Relaxed structures: LaNiBi

In LaNiBi, one Bi atom in 12 was replaced by P, Cd or Sb. All runs used one cell of 36 atoms, in which the atoms and the lattice relaxed.

LaNiBi (P63/mmc), relaxed in r2SCAN+rVV10:
{"group": "P6_3/mmc", "cell": {"a": 4.497, "c": 16.919}, "sites": [["Bi", "4f", "1/3", "2/3", 0.6216], ["La", "2a", 0, 0, 0], ["La", "2b", 0, 0, 0.25], ["Ni", "4f", "1/3", "2/3", 0.1346]]}

P substituting for Bi in LaNiBi (P63/mmc), 1 in 12, relaxed in r2SCAN:
{"group": "P31m", "cell": {"a": 7.754, "c": 17.036}, "sites": [["Bi", "1a", 0, 0, 0.8812], ["Bi", "2b", "1/3", "2/3", 0.6236], ["Bi", "2b", "1/3", "2/3", 0.8732], ["Bi", "3c", 0, 0.3321, 0.1218], ["Bi", "3c", 0, 0.3374, 0.3812], ["La", "3c", 0, 0.663, 0.9995], ["La", "3c", 0, 0.6666, 0.2518], ["La", "3c", 0, 0.685, 0.7465], ["La", "3c", 0, 0.6857, 0.5056], ["Ni", "1a", 0, 0, 0.1395], ["Ni", "1a", 0, 0, 0.3682], ["Ni", "2b", "1/3", "2/3", 0.1351], ["Ni", "2b", "1/3", "2/3", 0.362], ["Ni", "3c", 0, 0.291, 0.6268], ["Ni", "3c", 0, 0.3321, 0.8666], ["P", "1a", 0, 0, 0.6237]]}

P substituting for Bi in LaNiBi (P63/mmc), 1 in 12, relaxed in PBEsol (doubtful: the cells may differ in a second way, such as a distortion that only some of them made, so their differences needn't come from the stated change):
{"group": "P31m", "cell": {"a": 7.675, "c": 16.728}, "sites": [["Bi", "1a", 0, 0, 0.8742], ["Bi", "2b", "1/3", "2/3", 0.6209], ["Bi", "2b", "1/3", "2/3", 0.8677], ["Bi", "3c", 0, 0.337, 0.1191], ["Bi", "3c", 0, 0.3429, 0.3805], ["La", "3c", 0, 0.6653, 0.9971], ["La", "3c", 0, 0.673, 0.2494], ["La", "3c", 0, 0.6855, 0.7437], ["La", "3c", 0, 0.6868, 0.5029], ["Ni", "1a", 0, 0, 0.1333], ["Ni", "1a", 0, 0, 0.3732], ["Ni", "2b", "1/3", "2/3", 0.1544], ["Ni", "2b", "1/3", "2/3", 0.3422], ["Ni", "3c", 0, 0.2936, 0.6258], ["Ni", "3c", 0, 0.3341, 0.8902], ["P", "1a", 0, 0, 0.6228]]}

P substituting for Bi in LaNiBi (P63/mmc), 1 in 12, relaxed in r2SCAN+rVV10:
{"group": "P31m", "cell": {"a": 7.727, "c": 16.906}, "sites": [["Bi", "1a", 0, 0, 0.8815], ["Bi", "2b", "1/3", "2/3", 0.6235], ["Bi", "2b", "1/3", "2/3", 0.8732], ["Bi", "3c", 0, 0.3321, 0.1218], ["Bi", "3c", 0, 0.3374, 0.3813], ["La", "3c", 0, 0.6629, 0.9995], ["La", "3c", 0, 0.6667, 0.2518], ["La", "3c", 0, 0.6848, 0.7465], ["La", "3c", 0, 0.685, 0.5054], ["Ni", "1a", 0, 0, 0.1392], ["Ni", "1a", 0, 0, 0.3676], ["Ni", "2b", "1/3", "2/3", 0.1353], ["Ni", "2b", "1/3", "2/3", 0.3621], ["Ni", "3c", 0, 0.2924, 0.6269], ["Ni", "3c", 0, 0.3322, 0.8667], ["P", "1a", 0, 0, 0.6236]]}

Cd substituting for Bi in LaNiBi (P63/mmc), 1 in 12, relaxed in r2SCAN:
{"group": "P31m", "cell": {"a": 7.835, "c": 16.891}, "sites": [["Bi", "1a", 0, 0, 0.8716], ["Bi", "2b", "1/3", "2/3", 0.6227], ["Bi", "2b", "1/3", "2/3", 0.8785], ["Bi", "3c", 0, 0.3335, 0.1219], ["Bi", "3c", 0, 0.3361, 0.3806], ["Cd", "1a", 0, 0, 0.6293], ["La", "3c", 0, 0.6624, 0.7481], ["La", "3c", 0, 0.6654, 0.2516], ["La", "3c", 0, 0.6681, 0.9996], ["La", "3c", 0, 0.6747, 0.5039], ["Ni", "1a", 0, 0, 0.1314], ["Ni", "1a", 0, 0, 0.3793], ["Ni", "2b", "1/3", "2/3", 0.1376], ["Ni", "2b", "1/3", "2/3", 0.3598], ["Ni", "3c", 0, 0.3278, 0.6252], ["Ni", "3c", 0, 0.3337, 0.8662]]}

Cd substituting for Bi in LaNiBi (P63/mmc), 1 in 12, relaxed in PBEsol (doubtful: the cells may differ in a second way, such as a distortion that only some of them made, so their differences needn't come from the stated change):
{"group": "P31m", "cell": {"a": 7.763, "c": 16.535}, "sites": [["Bi", "1a", 0, 0, 0.8633], ["Bi", "2b", "1/3", "2/3", 0.6201], ["Bi", "2b", "1/3", "2/3", 0.874], ["Bi", "3c", 0, 0.3395, 0.1193], ["Bi", "3c", 0, 0.3414, 0.3799], ["Cd", "1a", 0, 0, 0.6314], ["La", "3c", 0, 0.6579, 0.7464], ["La", "3c", 0, 0.6717, 0.9975], ["La", "3c", 0, 0.6732, 0.2495], ["La", "3c", 0, 0.6774, 0.5014], ["Ni", "1a", 0, 0, 0.1292], ["Ni", "1a", 0, 0, 0.3795], ["Ni", "2b", "1/3", "2/3", 0.1576], ["Ni", "2b", "1/3", "2/3", 0.3403], ["Ni", "3c", 0, 0.3292, 0.6202], ["Ni", "3c", 0, 0.3315, 0.8899]]}

Cd substituting for Bi in LaNiBi (P63/mmc), 1 in 12, relaxed in r2SCAN+rVV10:
{"group": "P31m", "cell": {"a": 7.808, "c": 16.75}, "sites": [["Bi", "1a", 0, 0, 0.8715], ["Bi", "2b", "1/3", "2/3", 0.6225], ["Bi", "2b", "1/3", "2/3", 0.8786], ["Bi", "3c", 0, 0.3336, 0.1218], ["Bi", "3c", 0, 0.3363, 0.3809], ["Cd", "1a", 0, 0, 0.6295], ["La", "3c", 0, 0.6623, 0.748], ["La", "3c", 0, 0.666, 0.2516], ["La", "3c", 0, 0.6681, 0.9996], ["La", "3c", 0, 0.6747, 0.5037], ["Ni", "1a", 0, 0, 0.1322], ["Ni", "1a", 0, 0, 0.3778], ["Ni", "2b", "1/3", "2/3", 0.1382], ["Ni", "2b", "1/3", "2/3", 0.3596], ["Ni", "3c", 0, 0.328, 0.6249], ["Ni", "3c", 0, 0.3337, 0.8665]]}

Sb substituting for Bi in LaNiBi (P63/mmc), 1 in 12, relaxed in r2SCAN:
{"group": "P31m", "cell": {"a": 7.8, "c": 17.057}, "sites": [["Bi", "1a", 0, 0, 0.8789], ["Bi", "2b", "1/3", "2/3", 0.6227], ["Bi", "2b", "1/3", "2/3", 0.877], ["Bi", "3c", 0, 0.3331, 0.1219], ["Bi", "3c", 0, 0.3343, 0.3792], ["La", "3c", 0, 0.6658, 0.0001], ["La", "3c", 0, 0.6667, 0.2506], ["La", "3c", 0, 0.6709, 0.5014], ["La", "3c", 0, 0.6711, 0.7494], ["Ni", "1a", 0, 0, 0.1356], ["Ni", "1a", 0, 0, 0.3653], ["Ni", "2b", "1/3", "2/3", 0.1352], ["Ni", "2b", "1/3", "2/3", 0.3634], ["Ni", "3c", 0, 0.3234, 0.6302], ["Ni", "3c", 0, 0.333, 0.8676], ["Sb", "1a", 0, 0, 0.6228]]}

Sb substituting for Bi in LaNiBi (P63/mmc), 1 in 12, relaxed in PBEsol:
{"group": "P31m", "cell": {"a": 7.746, "c": 16.655}, "sites": [["Bi", "1a", 0, 0, 0.8792], ["Bi", "2b", "1/3", "2/3", 0.6225], ["Bi", "2b", "1/3", "2/3", 0.8771], ["Bi", "3c", 0, 0.3331, 0.1211], ["Bi", "3c", 0, 0.3344, 0.3798], ["La", "3c", 0, 0.6658, 0.0001], ["La", "3c", 0, 0.6668, 0.2506], ["La", "3c", 0, 0.6709, 0.5014], ["La", "3c", 0, 0.6711, 0.7494], ["Ni", "1a", 0, 0, 0.1376], ["Ni", "1a", 0, 0, 0.3635], ["Ni", "2b", "1/3", "2/3", 0.1376], ["Ni", "2b", "1/3", "2/3", 0.3616], ["Ni", "3c", 0, 0.3239, 0.6297], ["Ni", "3c", 0, 0.333, 0.8678], ["Sb", "1a", 0, 0, 0.6228]]}

Sb substituting for Bi in LaNiBi (P63/mmc), 1 in 12, relaxed in r2SCAN+rVV10:
{"group": "P31m", "cell": {"a": 7.774, "c": 16.923}, "sites": [["Bi", "1a", 0, 0, 0.8789], ["Bi", "2b", "1/3", "2/3", 0.6225], ["Bi", "2b", "1/3", "2/3", 0.8771], ["Bi", "3c", 0, 0.3331, 0.1217], ["Bi", "3c", 0, 0.3343, 0.3792], ["La", "3c", 0, 0.6659, 0.0001], ["La", "3c", 0, 0.6667, 0.2505], ["La", "3c", 0, 0.6707, 0.5013], ["La", "3c", 0, 0.6708, 0.7494], ["Ni", "1a", 0, 0, 0.1362], ["Ni", "1a", 0, 0, 0.3648], ["Ni", "2b", "1/3", "2/3", 0.1357], ["Ni", "2b", "1/3", "2/3", 0.3633], ["Ni", "3c", 0, 0.3237, 0.6305], ["Ni", "3c", 0, 0.333, 0.8674], ["Sb", "1a", 0, 0, 0.6227]]}
